Relaxed structures from a DFT study of gaseous Ga(acac)3; name: tris(acetylacetonato)gallium

They can include metastable forms and fragments. An ion may have rearranged or come apart. Learned potentials proposed many of the starting structures.

The neutral form of Ga(acac)3 (15 C, 1 Ga, 21 H and 6 O atoms, singlet), relaxed in ωB97X-D3(BJ):
43
pbc="F F F"
Ga -0.003 0.03 0.003
C -2.309 3.353 1.336
C -1.917 1.913 1.115
O -0.828 1.744 0.483
C -2.744 0.886 1.602
C -2.471 -0.484 1.45
C -3.431 -1.503 2.015
O -1.457 -0.973 0.86
H -2.38 3.856 0.359
H -1.509 3.854 1.903
H -3.261 3.456 1.874
H -3.654 1.17 2.13
H -3.795 -2.139 1.194
H -2.886 -2.154 2.716
H -4.284 -1.041 2.529
C 2.116 -3.638 -0.458
C 1.656 -2.351 0.182
O 0.828 -1.676 -0.504
C 2.151 -1.991 1.448
C 1.792 -0.814 2.128
C 2.39 -0.525 3.483
O 0.983 0.067 1.7
H 1.237 -4.276 -0.639
H 2.844 -4.182 0.158
H 2.56 -3.409 -1.439
H 2.859 -2.664 1.93
H 3.072 -1.315 3.823
H 2.931 0.433 3.433
H 1.575 -0.401 4.213
C -1.606 0.237 -3.938
C -0.629 0.441 -2.805
O -1.014 -0.003 -1.679
C 0.596 1.085 -3.052
C 1.566 1.335 -2.066
C 2.841 2.05 -2.441
O 1.473 1.01 -0.841
H -1.793 -0.841 -4.052
H -2.564 0.708 -3.67
H -1.244 0.651 -4.888
H 0.802 1.418 -4.068
H 3.698 1.413 -2.174
H 2.92 2.97 -1.841
H 2.888 2.302 -3.509

The cation of Ga(acac)3 (15 C, 1 Ga, 21 H and 6 O atoms, charge +1, doublet), relaxed in ωB97X-D3(BJ):
43
pbc="F F F"
Ga 0.009 0.232 -0.114
C -2.414 -2.438 2.027
C -1.904 -1.13 1.494
O -0.741 -1.191 0.939
C -2.668 0.033 1.626
C -2.259 1.314 1.209
C -3.125 2.511 1.478
O -1.161 1.563 0.602
H -1.665 -2.871 2.708
H -2.535 -3.138 1.185
H -3.371 -2.333 2.553
H -3.635 -0.052 2.122
H -2.546 3.245 2.058
H -3.381 2.986 0.518
H -4.044 2.253 2.018
C 2.816 -3.172 -0.458
C 2.14 -1.946 0.077
O 1.402 -1.269 -0.64
C 2.403 -1.582 1.477
C 2.058 -0.289 2.085
C 2.671 0.036 3.414
O 1.301 0.509 1.529
H 2.437 -4.054 0.085
H 3.903 -3.122 -0.286
H 2.605 -3.281 -1.529
H 2.966 -2.293 2.087
H 3.769 -0.029 3.354
H 2.37 1.043 3.73
H 2.339 -0.705 4.159
C 1.942 2.975 -2.61
C 0.983 1.9 -2.186
O 1.156 1.468 -0.988
C 0 1.439 -3.073
C -0.925 0.422 -2.789
C -1.912 -0.019 -3.831
O -1.007 -0.199 -1.669
H 1.821 3.839 -1.939
H 2.972 2.607 -2.486
H 1.785 3.292 -3.648
H -0.036 1.891 -4.063
H -2.931 0.116 -3.436
H -1.777 -1.095 -4.017
H -1.806 0.534 -4.772

The anion of Ga(acac)3 (15 C, 1 Ga, 21 H and 6 O atoms, charge -1, doublet), relaxed in ωB97X-D3(BJ):
43
pbc="F F F"
Ga 0.09 0.026 -0.302
C -1.786 3.148 1.688
C -1.567 1.76 1.151
O -0.653 1.7 0.17
C -2.267 0.651 1.646
C -2.17 -0.675 1.199
C -2.976 -1.79 1.807
O -1.373 -1.07 0.194
H -2.105 3.836 0.881
H -0.846 3.562 2.101
H -2.552 3.166 2.481
H -2.968 0.842 2.466
H -3.605 -2.283 1.041
H -2.312 -2.576 2.219
H -3.633 -1.429 2.616
C 1.457 -3.986 -0.681
C 1.242 -2.633 -0.031
O 1.074 -1.671 -0.833
C 1.251 -2.539 1.373
C 1.118 -1.313 2.059
C 1.146 -1.298 3.573
O 0.975 -0.187 1.51
H 0.529 -4.268 -1.203
H 1.718 -4.77 0.045
H 2.251 -3.901 -1.438
H 1.377 -3.452 1.956
H 1.403 -2.276 4.006
H 1.861 -0.535 3.916
H 0.145 -0.995 3.919
C -1.061 1.18 -4.255
C -0.169 1.048 -3.036
O -0.505 0.148 -2.218
C 0.945 1.9 -2.905
C 1.855 1.811 -1.831
C 3.054 2.739 -1.801
O 1.775 1.003 -0.868
H -1.154 0.195 -4.738
H -2.067 1.478 -3.918
H -0.685 1.916 -4.98
H 1.124 2.647 -3.679
H 3.968 2.141 -1.67
H 2.959 3.396 -0.922
H 3.139 3.355 -2.708
